Relaxed structures: P63/m Si3N4(11-20) on C2/m HgCdO2(010)

2 cells of Si3N4(11-20) on 2 of HgCdO2(010), with [0001] along [100]; the film is strained by +3.8% and −4.9% in the plane and +1.2% along its normal. The learned potential PET-MAD placed the film on the substrate, for up to three pairs of terminations. DFT then relaxed up to 6 Å on each side of the interface, with the rest of the substrate held and the rest of the film rigid, and the same atoms of each slab alone.

The strained slab of P63/m Si3N4(11-20) alone (80 N and 60 Si atoms), relaxed in r2SCAN+rVV10:
140
Lattice="6.0187 0 0 -2.7884 12.5218 0 0 0 34.56" pbc="T T F"
N -1.872 10.62 6.943
N 1.137 10.62 6.943
Si -1.874 8.818 7.136
Si 1.135 8.817 7.135
Si -0.367 10.896 7.736
Si 2.643 10.896 7.736
N -0.372 9.058 8.245
N 2.638 9.059 8.245
N -0.359 12.275 8.714
N 2.65 12.275 8.714
Si 0.926 0.407 9.441
Si 3.935 0.407 9.441
N -0.441 6.523 9.526
N 2.569 6.523 9.526
N 0.964 2.083 9.557
N 3.973 2.083 9.557
Si -0.389 8.175 9.817
Si 2.62 8.175 9.817
N -1.895 8.672 10.576
N 1.114 8.672 10.576
Si -0.466 5.436 10.847
Si 2.544 5.436 10.847
N 1.036 4.543 10.853
N 4.046 4.543 10.853
Si 1.005 2.837 11.093
Si 4.014 2.836 11.093
N -1.873 12.31 11.06
N 1.137 12.309 11.06
Si -0.368 12.003 11.885
Si 2.641 12.003 11.885
N -0.503 2.478 11.993
N 2.506 2.478 11.993
Si -1.892 9.462 12.112
Si 1.118 9.462 12.112
N -0.386 10.318 12.157
N 2.623 10.318 12.157
N -0.458 6.24 12.424
N 2.551 6.24 12.424
Si 1.047 6.694 13.21
Si 4.057 6.694 13.209
N 2.443 0.166 13.45
N 5.453 0.166 13.45
N 1.094 8.394 13.442
N 4.103 8.394 13.442
Si 2.489 1.851 13.631
Si 5.498 1.851 13.631
N 0.985 2.314 14.417
N 3.994 2.314 14.417
N 1.03 6.136 14.847
N 4.04 6.136 14.847
N -1.869 10.778 14.803
N 1.14 10.778 14.803
Si -0.362 11.651 14.803
Si 2.647 11.651 14.803
Si -1.898 9.083 15.019
Si 1.111 9.083 15.019
Si -0.476 5.77 15.683
Si 2.534 5.77 15.683
Si 0.998 3.201 15.901
Si 4.007 3.201 15.901
N -0.504 4.075 15.904
N 2.506 4.075 15.904
N -0.395 8.711 15.854
N 2.615 8.711 15.854
N 2.438 0.022 16.283
N 5.448 0.022 16.283
Si 0.934 0.481 17.07
Si 3.943 0.481 17.07
N 0.978 2.172 17.274
N 3.987 2.172 17.274
N -0.454 6.421 17.275
N 2.556 6.421 17.275
Si -0.41 8.112 17.476
Si 2.599 8.112 17.476
N 1.095 8.575 18.262
N 4.105 8.575 18.262
N 1.03 4.517 18.648
N 4.039 4.517 18.648
Si -0.473 5.39 18.648
Si 2.537 5.39 18.648
N -1.868 12.397 18.692
N 1.141 12.397 18.692
Si 1 2.822 18.864
Si 4.01 2.822 18.864
Si -0.365 12.031 19.528
Si 2.644 12.031 19.528
N -0.505 2.45 19.699
N 2.504 2.45 19.699
Si -1.901 9.462 19.745
Si 1.108 9.462 19.745
N -0.393 10.336 19.749
N 2.616 10.336 19.749
N -0.461 6.283 20.128
N 2.549 6.283 20.128
Si 1.044 6.742 20.915
Si 4.054 6.742 20.915
N 2.445 0.16 21.12
N 5.454 0.16 21.12
N 1.088 8.433 21.119
N 4.098 8.433 21.119
Si 2.487 1.869 21.342
Si 5.497 1.869 21.342
N 0.983 2.336 22.104
N 3.992 2.336 22.104
N -1.875 10.781 22.403
N 1.134 10.781 22.403
N 1.028 6.103 22.539
N 4.037 6.103 22.539
Si -0.37 11.629 22.461
Si 2.639 11.629 22.461
Si -1.897 9.102 22.687
Si 1.113 9.102 22.687
Si -0.479 5.744 23.442
Si 2.53 5.744 23.442
N -0.392 8.794 23.493
N 2.617 8.794 23.493
Si 0.99 3.142 23.694
Si 4 3.142 23.694
N -0.511 4.034 23.677
N 2.498 4.034 23.677
N -0.367 12.43 23.973
N 2.643 12.43 23.973
Si 0.917 0.391 24.748
Si 3.926 0.391 24.748
N 0.964 2.045 24.997
N 3.973 2.045 24.997
N -0.446 6.497 24.976
N 2.564 6.497 24.976
Si -0.404 8.17 25.117
Si 2.606 8.17 25.117
N -1.907 8.825 25.837
N 1.103 8.825 25.837
N -1.89 12.02 26.286
N 1.119 12.02 26.286
Si -1.898 10.214 26.82
Si 1.111 10.214 26.82
Si -0.389 12.292 27.445
Si 2.62 12.292 27.445
N -0.392 10.452 27.607
N 2.617 10.452 27.607

The interface (26 Cd, 26 Hg, 80 N, 52 O and 60 Si atoms), relaxed in r2SCAN+rVV10:
244
Lattice="6.0187 0 0 -2.7884 12.5218 0 0 0 56" pbc="T T F"
O 2.026 4.288 7.249
Hg 1.619 6.232 7.245
O 3.641 10.549 7.249
Hg 3.234 12.492 7.245
O -0.413 1.91 7.28
O 1.202 8.171 7.28
Cd 3.819 3.108 7.431
Cd -0.584 9.369 7.431
Cd 0.809 3.113 8.847
Cd 2.424 9.373 8.847
O 2.738 1.934 9.003
O 4.903 4.299 8.99
Hg -1.391 6.247 8.984
O -1.666 8.195 9.003
O 0.5 10.56 8.99
Hg 0.224 12.508 8.984
O -0.203 1.959 10.662
Cd 3.818 3.126 10.689
O 1.82 4.291 10.651
Hg 1.616 6.256 10.668
O 1.412 8.22 10.662
Cd -0.586 9.387 10.689
O 3.436 10.552 10.651
Hg -2.788 12.517 10.668
Hg 3.009 0 12.384
O 2.813 1.982 12.384
Cd 0.808 3.13 12.384
O 4.821 4.279 12.384
Hg -1.394 6.261 12.384
O -1.591 8.243 12.384
Cd 2.423 9.391 12.384
O 0.418 10.54 12.384
Hg 0 0 14.116
O -0.197 1.982 14.116
Cd 3.817 3.13 14.116
O 1.812 4.279 14.116
Hg 1.615 6.261 14.116
O 1.418 8.243 14.116
Cd -0.587 9.391 14.116
O 3.427 10.54 14.116
Hg 3.009 0 15.847
O 2.813 1.982 15.847
Cd 0.808 3.13 15.847
O 4.821 4.279 15.847
Hg -1.394 6.261 15.847
O -1.591 8.243 15.847
Cd 2.423 9.391 15.847
O 0.418 10.54 15.847
Hg 0 0 17.579
O -0.197 1.982 17.579
Cd 3.817 3.13 17.579
O 1.812 4.279 17.579
Hg 1.615 6.261 17.579
O 1.418 8.243 17.579
Cd -0.587 9.391 17.579
O 3.427 10.54 17.579
Hg 3.009 0 19.311
O 2.813 1.982 19.311
Cd 0.808 3.13 19.311
O 4.821 4.279 19.311
Hg -1.394 6.261 19.311
O -1.591 8.243 19.311
Cd 2.423 9.391 19.311
O 0.418 10.54 19.311
Hg 0 0 21.042
O -0.197 1.982 21.042
Cd 3.817 3.13 21.042
O 1.812 4.279 21.042
Hg 1.615 6.261 21.042
O 1.418 8.243 21.042
Cd -0.587 9.391 21.042
O 3.427 10.54 21.042
Hg 3.009 0 22.774
O 2.813 1.982 22.774
Cd 0.808 3.13 22.774
O 4.821 4.279 22.774
Hg -1.394 6.261 22.774
O -1.591 8.243 22.774
Cd 2.423 9.391 22.774
O 0.418 10.54 22.774
Hg 1.672 6.22 24.227
O 1.362 8.164 24.278
O -0.189 1.833 24.369
Cd 3.886 2.976 24.534
Cd -0.574 9.235 24.544
O 1.922 4.23 24.57
Hg 3.225 12.37 24.553
O 3.479 10.4 24.671
O 4.275 7.599 25.549
O 2.733 1.593 26.087
Cd 2.534 8.946 26.051
Hg 0.327 12.136 26.246
Hg -1.245 5.828 26.337
Cd 0.669 2.303 26.426
O 0.561 10.145 26.5
O 4.977 3.778 26.63
Hg 1.82 4.985 26.753
O 5.413 0.615 27.137
O 1.987 7.143 27.257
Cd 3.906 2.142 27.979
O 2.085 3.503 28.338
N -0.855 7.56 28.595
N 2.1 7.555 28.629
Cd 0.126 9.889 28.633
Hg 3.241 11.928 28.692
Si 3.692 7.196 29.349
Si 0.569 7.135 29.392
N 0.608 5.398 29.602
N 3.616 5.426 29.59
O -2.243 10.137 29.633
Si 2.107 4.453 29.677
N 3.588 1.27 30.034
N 0.547 1.219 30.107
Si -0.902 4.911 30.279
Si 2.061 1.674 30.762
Si 5.078 1.683 30.788
N 2.092 3.431 31.032
N 0.677 7.792 30.994
N 3.622 7.825 30.964
N 5.104 3.429 31.051
Si 0.667 9.531 31.109
Si 3.692 9.547 31.14
N -0.825 9.904 32.006
N 2.184 9.954 31.957
N -0.883 5.753 32.059
N 2.139 5.813 32.302
Si 0.666 6.726 32.307
Si 3.607 6.746 32.28
N 2.048 1.186 32.475
N 5.037 1.209 32.496
Si 5.115 4.02 32.648
Si 2.111 4.109 32.589
Si 0.533 0.79 33.268
Si 3.535 0.79 33.285
N 0.604 3.805 33.481
N 3.609 3.798 33.483
Si -0.797 10.749 33.497
Si 2.209 10.749 33.486
N -2.3 11.62 33.541
N 0.711 11.619 33.551
N 3.674 7.491 33.846
N 0.627 7.482 33.862
Si 2.153 7.979 34.644
Si -0.859 8 34.651
N 0.552 1.438 34.877
N 3.556 1.44 34.886
N -0.811 9.687 34.867
N 2.198 9.674 34.853
Si 0.588 3.119 35.068
Si 3.597 3.119 35.068
N 2.093 3.581 35.854
N 5.102 3.581 35.854
Si 0.525 0.396 36.24
Si 3.534 0.396 36.24
N -0.761 12.046 36.241
N 2.248 12.046 36.241
N -0.871 7.404 36.284
N 2.139 7.404 36.284
Si -0.79 10.351 36.457
Si 2.219 10.351 36.457
Si 0.632 7.038 37.12
Si 3.642 7.038 37.12
Si -0.903 4.469 37.338
Si 2.106 4.469 37.338
N 0.604 5.343 37.341
N 3.614 5.343 37.341
N 0.713 9.978 37.291
N 3.723 9.978 37.291
N 0.537 1.29 37.72
N 3.546 1.29 37.72
Si 2.042 1.748 38.508
Si 5.051 1.748 38.508
N 2.086 3.439 38.711
N 5.095 3.439 38.711
N 0.654 7.688 38.712
N 3.664 7.688 38.712
Si 0.698 9.38 38.913
Si 3.707 9.38 38.913
N -0.806 9.842 39.699
N 2.203 9.842 39.699
N 2.028 1.143 40.129
N 5.037 1.143 40.129
N -0.872 5.785 40.086
N 2.138 5.785 40.086
Si 0.635 6.657 40.085
Si 3.645 6.657 40.085
Si -0.901 4.09 40.302
Si 2.109 4.09 40.302
Si 0.522 0.777 40.965
Si 3.531 0.777 40.965
N 0.603 3.718 41.136
N 3.612 3.718 41.136
Si -0.793 10.73 41.183
Si 2.216 10.73 41.183
N -2.295 11.603 41.186
N 0.715 11.603 41.186
N 0.647 7.551 41.565
N 3.657 7.551 41.565
Si -0.857 8.009 42.353
Si 2.153 8.009 42.353
N 0.544 1.427 42.557
N 3.553 1.427 42.557
N -0.813 9.7 42.556
N 2.196 9.7 42.556
Si 0.588 3.144 42.766
Si 3.597 3.144 42.766
N 2.094 3.655 43.6
N 5.103 3.655 43.6
Si 0.524 0.274 43.843
Si 3.533 0.274 43.843
N -0.762 11.975 43.923
N 2.247 11.975 43.923
N -0.865 7.365 43.963
N 2.145 7.365 43.963
Si -0.799 10.249 44.175
Si 2.21 10.249 44.175
Si 0.639 7.285 44.862
Si 3.649 7.285 44.862
N 0.703 9.796 44.891
N 3.712 9.796 44.891
Si -0.9 4.521 45.147
Si 2.109 4.521 45.147
N 0.609 5.467 45.341
N 3.618 5.467 45.341
N 0.54 1.18 45.388
N 3.549 1.18 45.388
Si 2.046 1.845 45.878
Si 5.056 1.845 45.878
N 2.091 3.377 46.404
N 5.1 3.377 46.404
N 0.648 7.757 46.495
N 3.658 7.757 46.495
Si 0.683 9.584 46.723
Si 3.693 9.584 46.723
Si 0.617 6.255 47.248
Si 3.626 6.255 47.248
N -0.821 10.143 47.171
N 2.188 10.143 47.171
N -0.889 5.674 47.853
N 2.12 5.674 47.853
Si 2.109 3.865 48.24
Si 5.118 3.865 48.24
N 0.604 3.434 48.744
N 3.613 3.434 48.744

The strained slab of P63/m Si3N4(11-20) alone (80 N and 60 Si atoms), relaxed in r2SCAN+rVV10:
140
Lattice="6.0187 0 0 -2.7884 12.5218 0 0 0 33.6" pbc="T T F"
N -0.861 7.611 6.713
N 2.148 7.615 6.746
Si 0.638 7.183 7.22
Si 3.657 7.184 7.218
N 0.633 5.403 7.682
N 3.645 5.405 7.678
Si -0.872 4.813 8.232
N 0.569 0.967 8.342
N 3.587 0.975 8.333
Si 2.139 4.881 8.355
Si 2.078 1.537 8.664
Si 5.087 1.519 8.795
N 2.105 3.319 8.97
N 5.118 3.337 9.04
N 0.636 7.708 9.086
N 3.688 7.715 9.084
Si 0.713 9.199 9.677
Si 3.727 9.211 9.67
N 2.15 5.65 10.112
N 2.22 9.906 10.15
N -0.864 5.636 10.207
N -0.786 9.902 10.159
Si 0.663 6.556 10.341
Si 3.64 6.564 10.336
N 5.068 1.313 10.649
N 2.064 1.5 10.713
Si 2.105 3.42 10.651
Si 5.119 3.856 10.654
Si 0.537 0.902 11.378
Si 3.576 0.899 11.378
N 3.614 3.704 11.548
N 0.603 3.711 11.551
N -2.259 11.69 11.595
N 0.72 11.69 11.594
Si -0.772 10.833 11.667
Si 2.236 10.857 11.651
N 0.668 7.465 11.898
N 3.667 7.467 11.897
Si -0.84 7.955 12.731
Si 2.169 7.967 12.734
N -0.791 9.674 12.946
N 2.214 9.691 12.937
N 0.559 1.441 13.016
N 3.582 1.441 13.016
Si 0.601 3.124 13.171
Si 3.61 3.124 13.171
N 2.106 3.586 13.957
N 5.115 3.586 13.957
Si 0.538 0.401 14.343
Si 3.547 0.401 14.343
N -0.748 12.051 14.343
N 2.261 12.051 14.343
N -0.858 7.409 14.386
N 2.151 7.409 14.386
Si -0.777 10.356 14.559
Si 2.232 10.356 14.559
Si 0.645 7.043 15.223
Si 3.655 7.043 15.223
Si -0.891 4.474 15.441
Si 2.119 4.474 15.441
N 0.617 5.348 15.444
N 3.626 5.348 15.444
N 0.726 9.983 15.394
N 3.736 9.983 15.394
N 0.55 1.295 15.823
N 3.559 1.295 15.823
Si 2.055 1.753 16.61
Si 5.064 1.753 16.61
N 2.099 3.444 16.814
N 5.108 3.444 16.814
N 0.667 7.693 16.815
N 3.677 7.693 16.815
Si 0.711 9.385 17.016
Si 3.72 9.385 17.016
N -0.793 9.847 17.802
N 2.216 9.847 17.802
N 2.041 1.148 18.232
N 5.05 1.148 18.232
N -0.859 5.79 18.188
N 2.151 5.79 18.188
Si 0.648 6.662 18.188
Si 3.657 6.662 18.188
Si -0.888 4.095 18.404
Si 2.122 4.095 18.404
Si 0.535 0.782 19.068
Si 3.544 0.782 19.068
N 0.616 3.723 19.239
N 3.625 3.723 19.239
Si -0.78 10.735 19.286
Si 2.229 10.735 19.286
N -2.282 11.608 19.289
N 0.728 11.608 19.289
N 0.66 7.556 19.668
N 3.67 7.556 19.668
Si -0.844 8.014 20.455
Si 2.165 8.014 20.455
N 0.557 1.432 20.66
N 3.566 1.432 20.66
N -0.8 9.705 20.659
N 2.209 9.705 20.659
Si 0.6 3.15 20.869
Si 3.61 3.15 20.869
N 2.107 3.66 21.703
N 5.116 3.66 21.703
Si 0.537 0.279 21.946
Si 3.546 0.279 21.946
N -0.75 11.98 22.026
N 2.26 11.98 22.026
N -0.852 7.37 22.066
N 2.158 7.37 22.066
Si -0.786 10.254 22.278
Si 2.223 10.254 22.278
Si 0.652 7.29 22.964
Si 3.662 7.29 22.964
N 0.716 9.801 22.993
N 3.725 9.801 22.993
Si -0.887 4.526 23.25
Si 2.122 4.526 23.25
N 0.622 5.472 23.444
N 3.631 5.472 23.444
N 0.553 1.185 23.49
N 3.562 1.185 23.49
Si 2.059 1.85 23.98
Si 5.069 1.85 23.98
N 2.104 3.382 24.506
N 5.113 3.382 24.506
N 0.661 7.762 24.598
N 3.671 7.762 24.598
Si 0.696 9.589 24.826
Si 3.706 9.589 24.826
N -0.808 10.148 25.274
N 2.201 10.148 25.274
Si 0.63 6.26 25.351
Si 3.639 6.26 25.351
N -0.876 5.679 25.956
N 2.133 5.679 25.956
Si 2.122 3.87 26.343
Si 5.131 3.87 26.343
N 0.617 3.439 26.846
N 3.626 3.439 26.846
